Relaxed structures: P6/mmm LaZn5(10-10) on P21/c La2Si2O7(001)

2 cells of LaZn5(10-10) on 1 of La2Si2O7(001), with [1-210] along [100]; the film is strained by +4.5% and +0.3% in the plane and −2.0% along its normal. The learned potential PET-MAD placed the film on the substrate, for up to three pairs of terminations. DFT then relaxed up to 6 Å on each side of the interface, with the rest of the substrate held and the rest of the film rigid, and the same atoms of each slab alone.

The interface (18 La, 42 O, 12 Si and 30 Zn atoms), relaxed in r2SCAN+rVV10:
102
Lattice="5.4243 0 0 0 8.7458 0 0 0 46.08" pbc="T T F"
O 3.498 3.251 6.507
La 1.684 2.153 7.045
O 0.544 3.92 7.131
Si 4.408 4.219 7.45
O 4.05 5.777 7.485
O 0.098 1.232 8.719
O 1.246 6.981 8.656
La 4.316 7.543 8.742
O 2.94 1.236 8.953
O 4.152 3.617 8.994
Si 4.285 2.062 9.419
Si 1.471 6.635 10.198
O 1.414 5.079 10.669
O 2.853 7.35 10.702
O 0.222 7.448 10.924
La 1.464 0.928 10.967
O 4.529 1.913 11.005
O 1.965 2.873 12.097
Si 1.575 4.435 12.16
La 4.201 7.076 12.847
O 0.219 4.668 13.04
O 2.808 5.109 12.975
O 2.728 0.295 13.137
O 0.138 0.736 13.203
La 4.169 2.703 13.331
Si 1.371 0.062 14.018
O 0.981 7.246 14.082
O 3.78 6.428 15.146
La 1.494 5.317 15.202
O 2.77 3.097 15.337
O 1.542 0.685 15.511
O 0.181 3.019 15.593
Si 1.545 2.225 16.017
Si 4.066 6.52 16.729
O 0.006 5.727 17.153
O 4.07 8.061 17.235
O 2.841 5.648 17.409
La 4.117 3.428 17.545
O 1.832 2.318 17.6
O 4.63 1.5 18.665
Si 4.24 8.684 18.728
La 1.442 6.043 19.416
O 0.049 8.01 19.543
O 2.884 8.451 19.609
O 5.393 4.078 19.706
O 2.803 3.637 19.772
La 1.41 1.67 19.899
Si 4.04 4.294 20.6
O 3.658 5.855 20.686
O 1.054 6.744 21.671
La 4.176 7.831 21.746
O 0.055 1.264 21.908
O 4.217 3.655 22.09
O 2.905 1.317 22.295
Si 4.284 2.129 22.641
Si 1.304 6.597 23.246
O 1.289 5.044 23.703
O 2.672 7.36 23.71
O 0.088 7.466 23.934
La 1.432 0.939 24.237
O 4.676 2.038 24.204
O 2.025 2.964 25.148
Si 1.273 4.382 25.206
La 4.017 6.564 25.645
O 5.181 4.426 25.812
Zn 4.076 2.672 26.065
O 2.089 5.394 26.194
Zn 3.781 0.48 27.179
La 1.181 5.089 28.42
La 1.112 0.712 28.582
Zn 3.942 2.798 28.597
Zn 4.06 7.248 28.679
Zn 3.843 0.687 30.045
Zn 3.891 5.044 29.973
Zn 2.535 2.916 30.751
Zn 5.325 2.913 30.764
Zn 2.553 7.253 30.784
Zn 5.344 7.276 30.868
Zn 1.283 0.734 31.622
Zn 1.269 5.088 31.572
La 3.991 0.721 33.105
Zn 1.283 2.914 33.104
La 3.991 5.094 33.105
Zn 1.283 7.287 33.104
Zn 1.28 0.73 34.614
Zn 1.28 5.103 34.614
Zn 2.621 2.912 35.353
Zn 5.359 2.913 35.355
Zn 2.621 7.285 35.353
Zn 5.359 7.286 35.355
Zn 3.986 0.728 36.143
Zn 3.986 5.101 36.143
Zn 3.983 2.913 37.542
Zn 3.983 7.285 37.542
La 1.275 0.725 37.73
La 1.275 5.098 37.73
Zn 3.986 0.724 39.349
Zn 3.986 5.097 39.349
Zn 2.556 2.909 39.667
Zn 5.412 2.911 39.659
Zn 2.556 7.282 39.667
Zn 5.412 7.284 39.659

The strained slab of P6/mmm LaZn5(10-10) alone (6 La and 30 Zn atoms), relaxed in r2SCAN+rVV10:
36
Lattice="5.4243 0 0 0 8.7458 0 0 0 25.92" pbc="T T F"
Zn 0.031 2.744 6.445
Zn 4.181 0.551 6.831
La 1.346 5.135 8.152
La 1.426 0.658 8.259
Zn 3.813 2.931 8.281
Zn 4.004 7.251 8.26
Zn 4.119 0.756 9.742
Zn 4.05 5.097 9.672
Zn 5.393 2.929 10.441
Zn 2.609 2.91 10.514
Zn 2.642 7.285 10.495
Zn 5.414 7.283 10.45
Zn 1.254 0.74 11.305
Zn 1.264 5.082 11.255
La 3.972 0.723 12.8
Zn 1.264 2.915 12.799
La 3.972 5.096 12.8
Zn 1.264 7.288 12.799
Zn 1.261 0.731 14.309
Zn 1.261 5.104 14.309
Zn 2.603 2.914 15.048
Zn 5.34 2.915 15.05
Zn 2.603 7.287 15.048
Zn 5.34 7.287 15.05
Zn 3.968 0.729 15.838
Zn 3.968 5.102 15.838
Zn 3.965 2.914 17.237
Zn 3.965 7.287 17.237
La 1.256 0.727 17.425
La 1.256 5.1 17.425
Zn 3.968 0.726 19.043
Zn 3.968 5.098 19.043
Zn 2.538 2.911 19.361
Zn 5.393 2.913 19.354
Zn 2.538 7.284 19.361
Zn 5.393 7.285 19.354

The interface (18 La, 42 O, 12 Si and 30 Zn atoms), relaxed in r2SCAN+rVV10:
102
Lattice="5.4243 0 0 0 8.7458 0 0 0 48" pbc="T T F"
O 3.498 3.251 7.178
La 1.684 2.153 7.716
O 0.544 3.92 7.802
Si 4.408 4.219 8.121
O 4.05 5.777 8.156
O 1.246 6.981 9.327
O 0.098 1.232 9.39
La 4.316 7.543 9.413
O 2.94 1.236 9.624
O 4.152 3.617 9.665
Si 4.285 2.062 10.091
Si 1.471 6.635 10.87
O 1.414 5.079 11.341
O 2.853 7.35 11.373
La 1.464 0.928 11.639
O 0.222 7.448 11.595
O 4.529 1.913 11.676
O 1.965 2.873 12.768
Si 1.575 4.435 12.831
La 4.201 7.076 13.518
O 2.808 5.109 13.646
O 0.219 4.668 13.712
O 2.728 0.295 13.809
O 0.138 0.736 13.875
La 4.169 2.703 14.002
Si 1.371 0.062 14.689
O 0.981 7.246 14.753
O 3.78 6.428 15.817
La 1.494 5.317 15.873
O 2.77 3.097 16.008
O 1.542 0.685 16.183
O 0.181 3.019 16.265
Si 1.545 2.225 16.689
Si 4.066 6.52 17.4
O 0.006 5.727 17.824
O 4.07 8.061 17.906
O 2.841 5.648 18.081
La 4.117 3.428 18.216
O 1.832 2.318 18.272
O 4.63 1.5 19.336
Si 4.24 8.684 19.4
La 1.442 6.043 20.087
O 0.049 8.01 20.214
O 2.884 8.451 20.28
O 2.803 3.637 20.443
O 5.393 4.078 20.377
La 1.41 1.67 20.57
Si 4.035 4.316 21.258
O 3.66 5.883 21.302
O 1.002 6.559 22.434
La 4.211 7.828 22.406
O 5.374 1.331 22.515
O 4.156 3.704 22.767
O 2.751 1.397 22.853
Si 4.147 2.149 23.252
Si 1.345 6.646 24.001
O 2.81 7.263 24.332
O 0.259 7.763 24.566
La 1.258 1.307 24.844
O 4.445 1.961 24.819
O 1.08 5.217 24.768
Si 1.34 4.692 26.316
La 4.222 7.014 26.326
O 1.532 3.09 26.406
O 2.592 5.531 26.914
O 0.101 5.252 27.224
Zn 4.53 0.136 28.823
La 1.792 2.181 28.751
La 1.641 6.643 28.949
Zn 4.535 4.476 29.014
Zn 4.512 2.289 30.308
Zn 4.37 6.717 30.346
Zn 0.443 0.124 31.129
Zn 3.132 0.148 31.111
Zn 3.121 4.474 31.127
Zn 0.475 4.494 31.165
Zn 1.815 2.309 31.896
Zn 1.85 6.688 31.993
Zn 1.802 0.147 33.438
La 4.541 2.336 33.428
La 4.565 6.691 33.426
Zn 1.803 4.489 33.459
Zn 1.837 2.317 34.954
Zn 1.837 6.69 34.954
Zn 0.483 0.125 35.738
Zn 3.195 0.128 35.74
Zn 0.483 4.498 35.738
Zn 3.195 4.501 35.74
Zn 4.548 2.314 36.488
Zn 4.548 6.687 36.488
Zn 4.547 0.125 37.994
La 1.837 2.309 37.986
Zn 4.547 4.498 37.994
La 1.837 6.682 37.986
Zn 4.547 2.307 39.843
Zn 4.547 6.68 39.843
Zn 0.552 0.121 40.121
Zn 3.115 0.12 40.12
Zn 0.552 4.494 40.121
Zn 3.115 4.493 40.12
Zn 1.832 2.306 40.907
Zn 1.832 6.679 40.907

The strained slab of P6/mmm LaZn5(10-10) alone (6 La and 30 Zn atoms), relaxed in r2SCAN+rVV10:
36
Lattice="5.4243 0 0 0 8.7458 0 0 0 25.6" pbc="T T F"
Zn 4.592 0.13 6.838
La 1.82 2.316 6.822
Zn 4.6 4.505 6.838
La 1.818 6.691 6.823
Zn 4.537 2.318 8.209
Zn 4.534 6.69 8.211
Zn 0.529 0.131 9.028
Zn 3.152 0.131 8.999
Zn 0.529 4.505 9.031
Zn 3.154 4.503 8.998
Zn 1.85 2.318 9.862
Zn 1.851 6.691 9.864
Zn 1.848 0.133 11.331
La 4.56 2.316 11.29
Zn 1.848 4.505 11.331
La 4.56 6.688 11.291
Zn 1.844 2.32 12.819
Zn 1.844 6.693 12.819
Zn 0.49 0.128 13.603
Zn 3.202 0.131 13.605
Zn 0.49 4.501 13.603
Zn 3.202 4.504 13.605
Zn 4.554 2.317 14.353
Zn 4.554 6.69 14.353
Zn 4.554 0.128 15.859
La 1.844 2.312 15.851
Zn 4.554 4.501 15.859
La 1.844 6.685 15.851
Zn 4.553 2.31 17.708
Zn 4.553 6.683 17.708
Zn 0.559 0.124 17.987
Zn 3.122 0.123 17.985
Zn 0.559 4.497 17.987
Zn 3.122 4.496 17.985
Zn 1.839 2.309 18.772
Zn 1.839 6.682 18.772

The interface (18 La, 42 O, 12 Si and 30 Zn atoms), relaxed in r2SCAN+rVV10:
102
Lattice="5.4243 0 0 0 8.7458 0 0 0 48" pbc="T T F"
O 5.419 4.089 7.129
O 2.74 3.845 7.298
La 1.495 5.597 7.379
Si 4.106 4.247 8.027
O 3.914 5.895 8.264
O 1.218 6.728 9.426
O 4.29 3.49 9.461
O 0.071 1.001 9.715
La 4.183 7.782 9.662
O 3.008 1.152 10.049
Si 4.346 2.062 10.233
Si 1.401 6.577 11.032
O 1.389 5.036 11.505
O 2.753 7.328 11.523
O 0.139 7.409 11.668
La 1.412 0.993 11.776
O 4.686 2.287 11.809
O 1.965 2.873 12.946
Si 1.575 4.435 13.01
La 4.201 7.076 13.697
O 2.808 5.109 13.824
O 0.219 4.668 13.89
O 2.728 0.295 13.987
O 0.138 0.736 14.053
La 4.169 2.703 14.181
Si 1.371 0.062 14.868
O 0.981 7.246 14.931
O 3.78 6.428 15.996
La 1.494 5.317 16.052
O 2.77 3.097 16.187
O 1.542 0.685 16.361
O 0.181 3.019 16.443
Si 1.545 2.225 16.867
Si 4.066 6.52 17.579
O 0.006 5.727 18.003
O 4.07 8.061 18.085
O 2.841 5.648 18.259
La 4.117 3.428 18.395
O 1.832 2.318 18.45
O 4.63 1.5 19.515
Si 4.24 8.684 19.578
La 1.442 6.043 20.266
O 0.049 8.01 20.393
O 2.884 8.451 20.459
O 2.803 3.637 20.622
O 5.393 4.078 20.556
La 1.41 1.67 20.749
Si 4.036 4.324 21.431
O 3.63 5.876 21.483
O 0.93 6.501 22.59
La 4.192 7.796 22.629
O 0.035 1.324 22.784
O 4.218 3.716 22.945
O 2.822 1.424 22.964
Si 4.199 2.162 23.401
Si 1.277 6.74 24.145
O 2.606 7.638 24.381
O 0.102 7.719 24.718
La 1.424 0.947 24.921
O 1.395 5.316 24.917
O 4.387 1.994 25.008
O 1.66 3.046 26.209
Si 1.531 4.665 26.374
La 4.191 3.096 27
O 2.839 5.113 27.249
O 0.238 4.986 27.323
Zn 4.237 6.612 27.672
Zn 4.259 0.259 28.427
La 1.512 4.938 29.622
La 1.552 0.463 29.873
Zn 4.327 2.468 29.941
Zn 4.31 6.983 30.056
Zn 4.239 4.723 31.254
Zn 4.269 0.37 31.369
Zn 0.272 2.603 32.103
Zn 2.914 2.588 32.093
Zn 0.289 6.945 32.141
Zn 2.901 6.947 32.136
Zn 1.617 4.759 32.82
Zn 1.614 0.41 32.925
La 4.328 0.379 34.414
Zn 1.62 2.572 34.413
La 4.328 4.752 34.414
Zn 1.62 6.944 34.413
Zn 1.617 0.388 35.923
Zn 1.617 4.76 35.923
Zn 0.272 2.571 36.664
Zn 2.958 2.57 36.662
Zn 0.272 6.944 36.664
Zn 2.958 6.943 36.662
Zn 4.323 0.386 37.452
Zn 4.323 4.758 37.452
Zn 4.32 2.571 38.851
Zn 4.32 6.943 38.851
La 1.612 0.383 39.039
La 1.612 4.756 39.039
Zn 4.323 0.382 40.657
Zn 4.323 4.755 40.657
Zn 0.325 2.569 40.968
Zn 2.893 2.567 40.975
Zn 0.325 6.942 40.968
Zn 2.893 6.94 40.975
